Relaxed crystal structures

Mn3V2O8 (P4332), relaxed in r2SCAN+U:
{"group": "P4_332", "cell": {"a": 8.52}, "sites": [["V", "8c", -0.0111, -0.0111, -0.0111], ["Mn", "12d", 0.125, 0.3564, 0.8936], ["O", "8c", 0.3812, 0.3812, 0.3812], ["O", "24e", 0.1377, 0.1489, 0.374]]}

Mn3(PO4)2 (P21/c), relaxed in r2SCAN+U:
{"group": "P2_1/c", "cell": {"a": 6.19, "b": 4.895, "c": 10.6, "beta": 89.4}, "sites": [["Mn", "2a", 0, 0, 0], ["Mn", "4e", 0.2657, 0.9867, 0.2826], ["P", "4e", 0.239, 0.4316, 0.1013], ["O", "4e", 0.2199, 0.7431, 0.1075], ["O", "4e", 0.2476, 0.1756, 0.4648], ["O", "4e", 0.0364, 0.2833, 0.1613], ["O", "4e", 0.4275, 0.3252, 0.1807]]}

Mn3(AsO4)2 (P4332), relaxed in r2SCAN+U:
{"group": "P4_332", "cell": {"a": 8.508}, "sites": [["As", "8c", -0.0127, -0.0127, -0.0127], ["Mn", "12d", 0.125, 0.3508, 0.8992], ["O", "8c", 0.3799, 0.3799, 0.3799], ["O", "24e", 0.1441, 0.1471, 0.3737]]}

Ni3Mn3V4O16 (R32), relaxed in r2SCAN+U:
{"group": "R32", "cell": {"a": 11.841, "c": 14.501}, "sites": [["Ni", "18f", 0.9116, 0.0798, 0.8418], ["Mn", "9d", 0.5175, 0, 0], ["Mn", "9e", 0.2354, 0, 0.5], ["V", "6c", 0, 0, 0.3631], ["V", "18f", 0.8403, 0.1748, 0.0462], ["O", "6c", 0, 0, 0.2394], ["O", "18f", 0.246, 0.9947, 0.2474], ["O", "18f", 0.9175, 0.8452, 0.5942], ["O", "18f", 0.6747, 0.8288, 0.0723], ["O", "18f", 0.3186, 0.4201, 0.9182], ["O", "18f", 0.0918, 0.913, 0.9106]]}

Ni5Mn2O8 (Immm), relaxed in r2SCAN:
{"group": "Immm", "cell": {"a": 5.977, "b": 5.85, "c": 8.349}, "sites": [["Mn", "2a", 0, 0, 0], ["Mn", "2b", 0, 0.5, 0.5], ["Ni", "2d", 0.5, 0, 0.5], ["Ni", "8k", 0.25, 0.25, 0.25], ["O", "4j", 0.5, 0, 0.2529], ["O", "4i", 0, 0, 0.2286], ["O", "8n", 0.2243, 0.2309, 0]]}

Mg3Mn3V4O16 (R32), relaxed in r2SCAN+U:
{"group": "R32", "cell": {"a": 11.914, "c": 14.532}, "sites": [["Mg", "18f", 0.9077, 0.0783, 0.8449], ["Mn", "9d", 0.5184, 0, 0], ["Mn", "9e", 0.2322, 0, 0.5], ["V", "6c", 0, 0, 0.3604], ["V", "18f", 0.8405, 0.1787, 0.0463], ["O", "6c", 0, 0, 0.2374], ["O", "18f", 0.2444, 0.9921, 0.247], ["O", "18f", 0.9183, 0.8465, 0.5958], ["O", "18f", 0.6708, 0.8254, 0.0716], ["O", "18f", 0.3179, 0.4206, 0.919], ["O", "18f", 0.0957, 0.9122, 0.9116]]}

Ni3Mn3(AsO4)4 (R32), relaxed in r2SCAN+U:
{"group": "R32", "cell": {"a": 11.829, "c": 14.396}, "sites": [["Ni", "18f", 0.9089, 0.0785, 0.8448], ["Mn", "9d", 0.5223, 0, 0], ["Mn", "9e", 0.23, 0, 0.5], ["As", "6c", 0, 0, 0.3612], ["As", "18f", 0.8407, 0.1754, 0.0474], ["O", "6c", 0, 0, 0.24], ["O", "18f", 0.2484, 0.9976, 0.2472], ["O", "18f", 0.9219, 0.8468, 0.5966], ["O", "18f", 0.67, 0.828, 0.0706], ["O", "18f", 0.3159, 0.417, 0.9149], ["O", "18f", 0.0939, 0.9161, 0.9141]]}

Ni3Mn3V4O16 (C2), relaxed in r2SCAN+U:
{"group": "C2", "cell": {"a": 6.093, "b": 11.464, "c": 8.379, "beta": 90.07}, "sites": [["Mn", "4c", 0.7458, 0, 0.7498], ["Mn", "2a", 0, 0.1367, 0], ["Ni", "2a", 0, 0.6307, 0], ["Ni", "2b", 0, 0.3692, 0.5], ["Ni", "2b", 0, 0.8715, 0.5], ["V", "4c", 0.7489, 0.127, 0.3697], ["V", "4c", 0.7527, 0.8765, 0.1364], ["O", "4c", 0.7471, 0.0014, 0.4995], ["O", "4c", 0.7459, 0.9986, 1.0024], ["O", "4c", 0.7479, 0.2547, 0.4786], ["O", "4c", 0.7604, 0.7506, 0.0253], ["O", "4c", 0.9778, 0.1219, 0.2562], ["O", "4c", 0.5246, 0.8781, 0.2534], ["O", "4c", 0.5262, 0.1215, 0.2468], ["O", "4c", 0.9789, 0.8824, 0.2546]]}

Ni3Mn3V4O16 (C2221), relaxed in r2SCAN+U:
{"group": "C222_1", "cell": {"a": 11.728, "b": 11.955, "c": 8.372}, "sites": [["Ni", "4b", 0, 0.1143, 0.25], ["Ni", "8c", 0.1194, 0.2446, 0.5114], ["Mn", "4a", 0.3925, 0, 0], ["Mn", "8c", 0.2425, 0.383, 0.7668], ["V", "8c", 0.1249, 0.3622, 0.1343], ["V", "8c", 0.1291, 0.1252, 0.8832], ["O", "8c", 0.0053, 0.3666, 0.0169], ["O", "8c", 0.0103, 0.1338, 0.0027], ["O", "8c", 0.1224, 0.2425, 0.2602], ["O", "8c", 0.1235, 0.0036, 0.7753], ["O", "8c", 0.1297, 0.4819, 0.2457], ["O", "8c", 0.1317, 0.2362, 0.7541], ["O", "8c", 0.242, 0.3615, 0.012], ["O", "8c", 0.245, 0.3726, 0.5034]]}
